Relaxed surfaces of BeGe20Si10N40 (Pm)

Miller indices refer to the conventional cell with roughly a = 13.8 Å, b = 3.0 Å, c = 20.9 Å, beta = 109.5°. A slab's termination, or an adsorbate's site, needn't be the most stable one. Unless it was free, the lattice is the bulk crystal's, which may come from another functional.

A (001) slab (1 Be, 20 Ge, 40 N and 10 Si atoms), relaxed in r2SCAN with the first 37 atoms held:
71
Lattice="3.0117 0 0 0 13.7652 0 0 0 33.2102" pbc="T T F"
Ge 1.506 1.692 11.734
Ge 0 12.606 12.002
N 1.506 13.627 11.98
N 1.506 4.842 12.078
N 1.506 9.282 12.446
Si 0 9.757 13.219
N 1.506 2.407 13.426
N 0 11.467 13.442
Si 1.506 4.125 13.644
N 0 4.585 14.438
N 0 9.037 14.791
N 0 0.246 14.897
Ge 1.506 1.275 14.865
Ge 0 12.187 15.127
Ge 1.506 8.549 15.695
Ge 0 5.696 15.911
N 1.506 6.724 15.912
N 1.506 11.706 16.04
N 1.506 2.379 16.355
Si 0 2.853 17.127
N 0 4.564 17.36
N 1.506 9.265 17.383
Si 1.506 10.976 17.608
N 0 11.439 18.39
N 0 2.141 18.709
N 0 7.103 18.838
Ge 1.506 8.126 18.818
Ge 0 5.276 19.045
Ge 1.506 1.659 19.615
N 1.506 13.594 19.822
Ge 0 12.57 19.852
N 1.506 4.806 19.965
N 1.506 9.227 20.31
Si 0 9.707 21.077
N 1.506 2.38 21.306
N 0 11.422 21.293
Si 1.506 4.089 21.536
N 0 13.586 6.938
N 0 9.583 7.091
Ge 0 11.402 7.471
Ge 1.506 0.558 7.604
Ge 1.506 8.619 7.825
N 1.506 6.829 8.008
Be 0 6.134 8.33
N 1.506 2.208 8.413
N 1.506 11.799 8.429
Si 0 2.91 9.205
N 0 4.601 9.333
N 1.506 9.255 9.593
Si 1.506 10.889 9.958
N 0 11.412 10.641
N 0 2.132 10.778
N 0 7.074 11.016
Ge 1.506 8.082 10.991
Ge 0 5.225 11.08
N 0 4.425 22.463
N 0 0.206 22.713
Ge 1.506 1.204 22.7
N 0 9.119 22.686
Ge 0 12.147 22.972
N 1.506 6.863 23.705
Ge 1.506 8.711 23.653
N 1.506 11.806 23.937
Ge 0 5.94 24.044
N 1.506 2.464 24.067
Si 0 3.372 24.167
N 0 4.638 25.239
N 1.506 9.31 25.336
Si 1.506 10.972 25.459
N 0 11.539 26.274
Ge 0 12.405 27.843
